Relaxed surfaces of MgSiP2 (I-42d)

Miller indices refer to the conventional cell with roughly a = 5.7 Å, c = 10.1 Å. A slab's termination, or an adsorbate's site, needn't be the most stable one. Unless it was free, the lattice is the bulk crystal's, which may come from another functional.

A (211) slab (10 Mg, 20 P and 10 Si atoms), relaxed in r2SCAN+rVV10 with the first 15 atoms held:
40
Lattice="6.4856 0 0 -1.0777 10.3104 0 0 0 27.4383" pbc="T T F"
Mg 4.686 5.023 11.5
P 2.328 5.807 12.02
Mg 3.965 1.322 12.12
P 1.606 2.24 12.324
Si 2.165 7.932 12.739
P 0.02 8.603 12.839
Si 1.443 4.231 13.359
P 5.784 4.767 13.775
Mg 0.722 0.529 13.979
P 4.849 1.313 14.5
Mg 5.408 7.139 14.599
P 3.049 8.056 14.804
Si 4.686 3.438 15.219
P 2.542 4.109 15.319
Si 2.887 10.047 15.839
P 4.072 0.907 7.057
Mg -0.032 1.25 7.698
Si 3.643 2.326 8.595
P 1.58 3.221 8.64
Mg 2.281 9.761 9.077
P 5.397 6.668 9.616
P -0.177 10.192 9.577
Mg 1.079 5.535 9.858
Si 0.687 1.994 10.337
P 4.996 2.786 10.287
Si 5.438 8.478 10.852
P 3.318 9.21 11.271
P 1.801 0.277 16.26
Mg 2.269 6.374 16.606
P -0.165 7.047 17.065
Mg 1.516 2.64 17.195
P 5.639 3.581 17.201
Si -0.664 9.137 17.167
P 3.854 9.809 17.855
Si 5.317 5.445 18.424
Mg 4.69 1.959 18.838
P 3.24 6.137 18.928
Si 1.985 4.42 19.505
P 2.337 2.313 19.586
P -0.032 4.949 20.233

A (211) slab (10 Mg, 20 P and 10 Si atoms), relaxed in r2SCAN+rVV10 with the first 15 atoms held:
40
Lattice="6.4856 0 0 -1.0777 10.3104 0 0 0 27.4383" pbc="T T F"
Mg 4.686 5.023 11.5
P 2.328 5.807 12.02
Mg 3.965 1.322 12.12
P 1.606 2.24 12.324
Si 2.165 7.932 12.739
P 0.02 8.603 12.839
Si 1.443 4.231 13.359
P 5.784 4.767 13.775
Mg 0.722 0.529 13.979
P 4.849 1.313 14.5
Mg 5.408 7.139 14.599
P 3.049 8.056 14.804
Si 4.686 3.438 15.219
P 2.542 4.109 15.319
Si 2.887 10.047 15.839
P 4.075 0.909 7.06
Mg -0.029 1.255 7.694
Si 3.648 2.341 8.59
P 1.584 3.229 8.638
Mg 2.283 9.777 9.078
P 5.397 6.67 9.621
P -0.177 10.199 9.579
Mg 1.081 5.538 9.852
Si 0.685 2.003 10.334
P 4.994 2.783 10.298
Si 5.439 8.482 10.85
P 3.318 9.211 11.273
P 1.803 0.281 16.266
Mg 2.286 6.375 16.604
P -0.148 7.044 17.054
Mg 1.503 2.648 17.19
P 5.626 3.57 17.215
Si -0.656 9.131 17.164
P 3.849 9.773 17.852
Si 5.339 5.451 18.424
Mg 4.629 1.904 18.783
P 3.27 6.159 18.929
Si 2.008 4.453 19.499
P 2.309 2.339 19.588
P 0.016 5.059 20.24

A (101) slab (12 Mg, 24 P and 12 Si atoms), relaxed in r2SCAN+rVV10 with the first 22 atoms held:
48
Lattice="6.4856 0 0 -1.4434 10.2656 0 0 0 29.2636" pbc="T T F"
Mg 3.965 1.238 11.519
Mg 0 6.371 11.519
P 3.08 3.536 12.141
P -0.884 8.668 12.141
Mg 0.722 2.831 12.764
Mg 3.243 7.964 12.764
P -0.376 4.963 13.598
P 2.145 10.096 13.598
Si 3.965 4.424 14.009
Si 0 9.557 14.009
P 0.345 1.153 14.632
P 2.866 6.286 14.632
Si 4.686 0.884 15.254
Si 0.722 6.017 15.254
P 3.802 2.911 15.666
P -0.162 8.044 15.666
Mg 1.443 2.477 16.5
Mg 3.965 7.609 16.5
P 0.559 4.774 17.122
P 3.08 9.907 17.122
Mg 4.686 4.069 17.745
Mg 0.722 9.202 17.745
P 1.92 6.294 7.443
Mg -0.502 6.861 8.084
Mg 3.815 2.056 8.243
P 4.597 8.916 8.436
P 1.968 4.206 8.477
Si -0.248 3.179 8.884
Si 2.565 8.046 8.991
P 1.414 10.091 9.405
P 5.295 5.074 9.696
Si -0.765 9.89 10.169
Si 3.166 4.88 10.343
P -0.085 1.71 10.647
P 2.339 6.854 10.842
P 0.935 1.004 18.567
P 3.681 6.234 18.611
Si 1.49 5.705 18.964
Si 5.257 0.498 19.062
P 4.177 2.418 19.693
Si 1.988 2.481 19.722
P 0.458 7.569 19.684
Si 4.763 7.371 20.353
P 1.144 4.241 20.663
P 3.942 9.424 20.809
Mg 5.037 4.42 21.039
Mg 2.242 7.639 21.502
P 4.332 6.418 22.277

A (321) slab (14 Mg, 28 P and 14 Si atoms), relaxed in r2SCAN+rVV10 with the first 22 atoms held:
56
Lattice="6.4856 0 0 0.3658 16.3163 0 0 0 26.0095" pbc="T T F"
P 3.263 9.782 11.015
Si 0.722 2.562 11.077
P 5.063 3.24 11.074
Mg 2.887 12.251 11.469
P 0.528 13.19 11.532
Mg 4.686 5.625 11.861
P 2.328 6.478 12.256
Si 0.366 15.314 12.253
Si 2.165 8.687 12.644
P 6.506 9.366 12.641
P 4.707 15.907 12.582
Mg 3.965 2.061 13.036
P 1.606 2.999 13.099
Mg 6.13 11.75 13.428
Si 1.443 5.124 13.82
P 3.771 12.603 13.823
P 5.784 5.717 14.149
Si 3.609 14.813 14.211
P 1.464 15.491 14.208
Mg 5.408 8.186 14.603
P 3.049 9.125 14.666
Mg 0.722 1.56 14.995
P 4.62 4.461 7.409
Mg 0.612 4.991 7.531
P 2.128 7.151 7.859
P 4.139 0.964 8.094
Si 4.068 6.352 8.346
Mg 0.032 1.112 8.607
Si 4.003 2.915 9.049
Mg 1.837 9.427 9.001
P 6.051 10.528 8.995
P 1.737 3.467 9.271
P 3.818 13.388 9.294
P 5.509 7.073 9.846
Si 5.619 12.531 9.932
Mg 1.375 5.994 10.088
Mg 3.856 15.814 10.135
P 1.036 0.331 10.726
Si 5.397 9.212 10.668
P 4.875 2.38 15.349
Si 2.855 11.246 15.418
P 2.663 5.503 15.654
Si 4.732 4.588 15.785
P 0.63 11.793 15.811
Mg 6.506 14.292 15.934
P 4.185 15.229 16.339
Si 3.455 1.132 16.478
Mg 2.263 7.895 16.763
Si 5.642 10.428 16.84
P 6.227 8.346 17.12
P 1.722 1.827 17.433
P 3.706 11.12 17.45
Mg 1.83 4.457 17.769
P 5.695 4.782 17.786
Si 4.807 6.756 18.066
P 2.909 6.856 18.935

A (312) slab (14 Mg, 28 P and 14 Si atoms), relaxed in r2SCAN+rVV10 with the first 22 atoms held:
56
Lattice="6.4856 0 0 2.8869 15.0107 0 0 0 26.0984" pbc="T T F"
Mg 0 0 11.627
Mg 0.722 3.753 11.627
Si 1.443 7.505 11.627
Si 2.165 11.258 11.627
P 6.506 11.903 11.836
P 4.127 0.871 11.981
P 5.784 7.966 12.125
P 4.849 4.439 12.27
Si 3.965 2.663 13.33
Si 4.686 6.416 13.33
Mg 5.408 10.169 13.33
Mg 6.13 13.921 13.33
P 2.542 7.061 13.539
P 3.049 11.04 13.684
P 1.82 3.124 13.829
P 3.771 14.608 13.973
Si 0.722 1.574 15.034
Mg 1.443 5.327 15.034
Mg 2.165 9.079 15.034
Si 2.887 12.832 15.034
P 5.063 2.219 15.243
P 5.57 6.198 15.387
P 0.858 4.023 7.129
P 5.35 7.014 8.214
P 5.71 10.844 8.346
Si 6.913 5.586 8.532
P 4.32 2.708 8.583
Si 6.49 2.728 8.636
Mg 7.173 8.867 8.612
Mg 7.848 12.478 8.587
P 6.088 14.222 8.718
Mg 4.157 5.003 9.762
Si 3.346 1.127 9.889
Mg 4.704 8.873 9.932
Si 5.395 12.414 9.892
P 1.148 1.687 10.168
P 1.765 5.722 10.29
P 3.191 12.767 10.331
P 2.301 9.251 10.514
P 6.316 9.821 15.738
P 7.254 13.474 15.694
Si 5.406 7.993 16.746
Mg 4.655 4.243 16.796
P 3.875 11.994 16.832
Si 6.108 11.851 16.896
Mg 4.054 0.912 17.09
P 1.469 1.015 17.102
P 3.19 8.284 17.343
P 2.15 4.568 17.469
Si 1.772 6.681 17.837
Si 0.662 2.859 17.957
Mg 8.644 13.175 18.051
Mg 7.74 9.758 18.283
P 6.443 7.52 18.693
P 5.244 2.835 18.828
P 6.765 11.902 19

A (301) slab (12 Mg, 24 P and 12 Si atoms), relaxed in r2SCAN+rVV10 with the first 19 atoms held:
48
Lattice="5.7185 0 0 -2.8593 15.4785 0 0 0 27.8976" pbc="T T F"
Si 2.859 9.439 11.843
P 1.187 2.945 12.078
Si 0 11.93 12.312
P 4.289 5.392 12.784
Mg 2.859 14.422 12.78
P 1.672 7.929 13.014
Mg 2.859 1.435 13.248
P -1.43 10.465 13.244
Si 0 3.927 13.717
P 1.187 12.912 13.951
Si 2.859 6.419 14.185
Mg 0 8.911 14.653
P -1.43 15.359 14.658
P 4.532 2.417 14.888
P 1.43 4.954 15.118
Mg 2.859 11.402 15.122
Si 0 13.894 15.59
P 4.046 7.401 15.824
Si 0 0.907 16.059
Mg 5.349 0.207 7.957
P 0.74 14.046 8.052
P 1.435 1.387 9.053
Si -0.164 15.084 9.81
Mg -0.806 10.647 9.853
P 3.746 8.51 10.035
Mg 2.119 13.176 9.976
Si -0.225 2.133 10.495
P 1.428 10.952 10.902
P -1.238 13.337 10.942
Mg 3.362 3.767 10.998
P 4.233 0.357 11.317
Mg -0.336 7.372 11.566
P 1.539 9.805 16.509
Mg 2.878 3.432 16.559
P -1.233 12.465 16.855
Mg 0.29 6.338 16.975
P 1.561 14.768 16.965
Si -0.296 10.57 17.415
Si 2.981 8.366 17.581
P 1.14 1.819 17.731
P 4.661 4.622 18.152
Mg 3.101 0.55 18.625
P 1.739 7.024 18.923
P -1.235 9.279 18.869
Si -0.117 2.932 19.236
Si 2.838 5.178 19.179
P 3.841 2.102 20.472
P 2.112 3.56 20.514

A (301) slab (18 Mg, 36 P and 18 Si atoms), relaxed in r2SCAN+rVV10 with the first 21 atoms held:
72
Lattice="5.7185 0 0 -2.8593 15.4785 0 0 0 33.5177" pbc="T T F"
Mg 0 8.911 14.653
P -1.43 15.359 14.658
P 4.532 2.417 14.888
P 1.43 4.954 15.118
Mg 2.859 11.402 15.122
Si 0 13.894 15.59
P 4.046 7.401 15.824
Si 0 0.907 16.059
Mg 2.859 3.399 16.527
P 1.43 9.848 16.531
P -1.187 12.384 16.761
Mg 0 5.891 16.995
P 1.43 14.921 16.991
Si 2.859 8.382 17.464
P 1.187 1.889 17.698
Si 0 10.874 17.932
P 4.289 4.336 18.405
Mg 2.859 13.366 18.4
P 1.672 6.872 18.634
Mg 2.859 0.379 18.869
P -1.43 9.409 18.864
Mg 5.401 0.173 7.976
P 0.774 14.028 8.065
P 1.475 1.359 9.087
Mg -0.778 10.686 9.847
Si -0.124 15.057 9.832
P 3.798 8.519 9.937
Mg 2.123 13.172 10.021
Si -0.198 2.066 10.533
P 1.422 10.959 10.949
P -1.208 13.304 10.946
Mg 3.352 3.651 10.971
P 4.291 0.266 11.35
Mg -0.338 7.341 11.506
Si 2.878 9.381 11.737
P 1.207 2.891 12.101
Si -0.019 11.922 12.386
P 4.293 5.345 12.69
Mg 2.946 14.319 12.827
P 1.662 7.904 12.945
P -1.486 10.452 13.229
Mg 2.909 1.325 13.279
Si 0.042 3.933 13.72
P 1.172 12.924 13.956
Si 2.855 6.388 14.153
Si -0.006 2.878 19.381
P 1.194 11.843 19.541
Si 2.875 5.363 19.806
P -1.393 14.252 20.236
Mg 0.053 7.926 20.272
P 4.527 1.315 20.502
P 1.428 3.947 20.781
Mg 2.923 10.481 20.818
Si 0.016 12.77 21.229
P 4.04 6.432 21.379
Si 2.817 15.179 21.622
P 1.594 8.806 22.143
Mg 2.843 2.32 22.155
Mg 0.221 5.361 22.621
P -1.192 11.398 22.554
P 1.572 13.601 22.596
Si -0.255 9.485 23.066
Si 2.998 7.31 23.179
P 1.107 0.671 23.278
P 4.662 3.529 23.698
Mg 0.219 14.921 24.198
P 1.77 5.952 24.519
P -1.18 8.152 24.481
Si 2.847 4.088 24.738
Si -0.12 1.826 24.773
P 3.835 1.012 26.014
P 2.105 2.464 26.053

A (310) slab (24 Mg, 48 P and 24 Si atoms), relaxed in r2SCAN+rVV10 with the first 36 atoms held:
96
Lattice="10.3666 0 0 -0.4454 17.6908 0 0 0 25.1701" pbc="T T F"
Si 8.789 0.885 10.777
Mg 0.903 5.307 10.777
Si 3.383 9.73 10.777
Mg 5.864 14.153 10.777
P 4.293 1.953 11.007
P 9.254 10.798 11.007
P 3.301 5.416 11.604
P 8.262 14.261 11.604
Si 5.183 0 11.681
Mg 7.664 4.423 11.681
Si -0.223 8.845 11.681
Mg 2.258 13.268 11.681
P 0.419 1.218 11.758
P 5.38 10.064 11.758
P 7.314 0.259 12.355
P 1.908 9.104 12.355
Si 4.058 3.538 12.585
Mg 6.538 7.961 12.585
Si 9.018 12.384 12.585
Mg 1.132 16.806 12.585
P 9.928 4.606 12.815
P 4.522 13.452 12.815
P 8.936 8.069 13.413
P 3.53 16.915 13.413
Si 0.452 2.654 13.489
Mg 2.932 7.076 13.489
Si 5.412 11.499 13.489
Mg 7.892 15.922 13.489
P 6.054 3.872 13.566
P 0.648 12.717 13.566
P 2.582 2.912 14.163
P 7.543 11.758 14.163
Mg 7.212 1.769 14.393
Si 9.692 6.192 14.393
Mg 1.806 10.614 14.393
Si 4.286 15.037 14.393
P 8.746 5.838 7.429
P 3.006 14.438 7.358
Mg 0.523 16.101 7.602
P 2.789 0.098 7.772
P 4.453 4.776 8.046
P 9.392 14.074 7.988
Si 2.292 5.089 8.183
P 6.195 8.727 8.203
Mg 7.061 15.226 8.338
Mg 1.616 7.588 8.391
Si 3.934 12.906 8.539
P 0.979 3.404 8.631
Si 9.258 4.092 8.562
P 6.067 12.818 8.628
Si 2.98 16.03 8.927
Mg 5.46 2.629 8.953
Si 7.763 7.171 9.006
P 4.131 8.22 9.11
Mg 0.163 12.235 9.229
P 8.723 17.047 9.16
P 2.569 11.52 9.64
P 7.917 2.749 9.709
Mg 2.044 1.323 9.782
Mg 6.874 10.692 9.798
Si 4.588 6.091 9.874
P 9.944 7.548 9.877
P 4.971 16.358 9.888
Si 9.6 15.127 9.95
P 1.411 15.337 10.58
P 6.62 6.33 10.689
P -0.291 16.01 14.442
P 5.142 7.394 14.608
Si 6.068 5.422 15.234
P 4.217 10.838 15.235
Si 0.592 14.191 15.29
Mg 3.72 0.805 15.377
P 9.793 1.874 15.361
P 1.34 6.483 15.45
Mg 8.101 9.548 15.373
P 6.235 15.327 15.512
Mg 3.074 4.675 15.985
P 8.211 5.555 15.968
Mg 7.726 13.412 16.019
P 2.621 14.938 16.069
Si -0.253 17.477 16.098
Si 4.948 8.969 16.311
P 0.012 9.793 16.456
P 5.997 1.206 16.562
Si 1.627 8.343 16.608
Si 6.845 17.186 16.594
Mg 7.423 3.272 16.927
Mg 3.303 12.52 16.854
P 1.926 16.95 16.939
Si 0.854 11.735 17.002
P 5.274 4.813 17.226
P 9.913 13.472 17.157
P 6.751 9.369 17.465
Mg 6.709 6.931 17.556
P 8.661 16.941 17.712
P 3.299 8.797 17.832

A (101) slab (12 Mg, 24 P and 12 Si atoms), relaxed in r2SCAN+rVV10:
48
Lattice="5.7185 0 0 0 11.6426 0 0 0 29.2636" pbc="T T F"
P 4.912 10.511 7.562
Mg 5.532 8.062 8.094
Mg 2.052 2.498 8.313
P 4.305 5.864 8.359
P 1.015 11.594 8.571
Si 0.101 4.224 8.911
Si 3.103 10.258 9.103
P 1.915 8.342 9.445
P 4.354 2.544 9.624
Si 3.002 6.463 10.124
Si 5.512 0.748 10.367
P 1.417 4.953 10.67
P 4.182 10.731 10.989
Mg 0.146 8.798 11.435
Mg 2.868 3.112 11.613
P 4.111 7.013 12.05
P 1.154 1.27 12.092
Mg 0.046 5.237 12.732
Mg 2.757 11.143 12.979
P 4.34 3.326 13.645
P 1.435 9.103 13.606
Si 2.918 7.439 13.942
Si 0.014 1.609 14
P 1.738 5.62 14.57
P 4.598 11.448 14.694
Si 2.873 3.815 15.264
Si 0.059 9.628 15.322
P 1.481 2.098 15.618
P 4.294 7.965 15.658
Mg 5.616 5.925 16.285
Mg 2.905 0.187 16.532
P 4.013 4.154 17.171
P 1.252 10.054 17.214
Mg 0.009 2.313 17.651
Mg 3.005 8.27 17.828
P 1.323 6.337 18.275
P 4.276 0.472 18.594
Si 2.653 4.677 18.897
Si 0.143 10.604 19.14
P 1.495 2.881 19.64
P 4.774 8.726 19.819
Si 0.244 6.81 20.16
Si 2.96 1.201 20.353
P 3.874 5.473 20.693
P 1.446 11.204 20.905
Mg 4.912 2.927 20.951
Mg 2.673 9.006 21.169
P 2.053 6.557 21.701

A (101) slab (20 Mg, 40 P and 20 Si atoms), relaxed in r2SCAN+rVV10:
80
Lattice="5.7185 0 0 0 11.6426 0 0 0 39.226" pbc="T T F"
P 4.901 10.51 7.571
Mg 5.51 8.05 8.08
Mg 2.031 2.493 8.319
P 4.29 5.846 8.353
P 1.002 11.593 8.587
Si 0.085 4.218 8.936
Si 3.088 10.252 9.105
P 1.904 8.329 9.415
P 4.334 2.535 9.626
Si 2.982 6.451 10.111
Si 5.492 0.746 10.384
P 1.39 4.962 10.696
P 4.168 10.718 10.993
Mg 0.133 8.775 11.398
Mg 2.849 3.113 11.61
P 4.091 7 12.029
P 1.129 1.284 12.113
Mg 0.032 5.259 12.783
Mg 2.74 11.162 12.97
P 1.43 9.103 13.55
P 4.313 3.339 13.641
Si 2.907 7.432 13.917
Si 5.717 1.641 14.028
P 1.714 5.657 14.633
P 4.56 11.48 14.7
Si 0.014 9.63 15.226
Si 2.877 3.849 15.279
P 4.297 7.952 15.612
P 1.459 2.145 15.666
Mg 0.02 6.047 16.485
Mg 2.878 0.229 16.555
P 4.074 4.233 17.14
P 1.215 10.027 17.094
Mg 2.884 8.216 17.712
Mg 0.031 2.425 17.754
P 4.327 0.502 18.605
P 1.452 6.301 18.57
Si 2.884 4.623 19.004
Si 0.031 10.436 18.967
P 1.697 2.818 19.636
P 4.556 8.632 19.59
Si 0.025 6.827 20.222
Si 2.89 1.013 20.259
P 1.468 10.947 20.621
P 4.311 5.149 20.656
Mg 0.025 3.234 21.514
Mg 2.89 9.025 21.472
P 4.074 1.423 22.132
P 1.215 7.217 22.086
Mg 2.879 5.403 22.741
Mg 0.018 11.221 22.671
P 1.438 3.498 23.614
P 4.318 9.305 23.56
Si 0.018 7.601 23.947
Si 2.874 1.819 24
P 1.701 11.612 24.526
P 4.573 5.793 24.593
Si 2.858 9.809 25.198
Si 0.048 4.018 25.309
P 1.454 8.111 25.585
P 4.289 2.346 25.676
Mg 5.599 0.288 26.256
Mg 2.892 6.19 26.442
P 3.988 10.166 27.113
P 1.232 4.45 27.197
Mg 5.709 8.337 27.616
Mg 2.992 2.675 27.828
P 1.308 0.731 28.233
P 4.249 6.488 28.53
Si 2.633 10.704 28.842
Si 0.123 4.999 29.115
P 1.475 8.915 29.6
P 4.763 3.121 29.811
Si 0.229 1.198 30.121
Si 2.944 7.232 30.29
P 3.861 11.499 30.639
P 1.431 5.604 30.873
Mg 4.89 8.957 30.907
Mg 2.651 3.4 31.146
P 2.042 0.94 31.655

A (323) slab (16 Mg, 32 P and 16 Si atoms), relaxed in r2SCAN+rVV10 with the first 24 atoms held:
64
Lattice="10.3666 0 0 -3.3833 11.1402 0 0 0 25.4479" pbc="T T F"
Si -1.355 10.916 10.75
Si 8.789 0.989 11.109
P -0.821 3.106 11.051
Mg 5.183 2.202 11.468
P 6.207 4.525 11.471
P 2.735 5.654 11.525
Mg 1.577 3.414 11.827
P -1.139 6.661 11.823
Si 8.338 4.627 12.185
Si 4.732 5.84 12.544
P 5.488 7.958 12.487
Mg 1.126 7.053 12.903
P 2.15 9.377 12.907
P -1.322 10.506 12.961
P 8.554 0.372 13.259
Mg -2.48 8.266 13.262
Si 4.28 9.479 13.621
P 4.814 1.669 13.923
Si 0.674 10.692 13.98
Mg 0.452 0.765 14.339
P 1.476 3.088 14.343
P 8.37 4.217 14.397
Mg 7.212 1.977 14.698
P 4.496 5.224 14.695
P 4.549 1.027 7.226
P 7.529 3.32 7.269
Mg 1.54 9.677 7.732
P 0.782 1.128 7.975
P 3.538 4.362 8.023
Mg -2.319 9.561 7.975
Si 6.422 1.788 8.16
Si 2.974 2.175 8.444
Mg -0.656 3.503 8.506
P 0.366 5.898 8.455
P 7.352 7.199 8.482
Mg 6.043 4.869 8.708
P 3.32 8.046 8.678
Si 2.477 5.983 9.231
Si -1.079 7.135 9.616
P -0.251 9.304 9.567
P -3.375 11.121 9.785
Mg 5.562 8.292 9.86
P 6.798 0.667 10.072
Mg 2.303 9.484 10.464
P 2.965 1.743 10.605
Si 3.585 3.228 15.041
Si -0.005 4.418 15.469
P 0.955 6.516 15.516
Mg 6.861 5.552 15.919
P 7.672 7.992 15.865
P 4.303 8.973 15.87
Si -0.554 8.052 15.962
P 0.276 10.128 16.153
Mg 3.63 6.477 16.644
Mg 2.673 10.641 16.706
P 10.185 0.403 16.828
Mg 2.239 0.946 17
Si 6.185 9.319 17.111
Si 8.986 2.182 17.299
P 3.32 3.136 17.273
P 6.808 1.806 17.425
P -0.581 4.131 17.6
Si 5.411 3.597 17.724
P 5.745 5.61 18.21
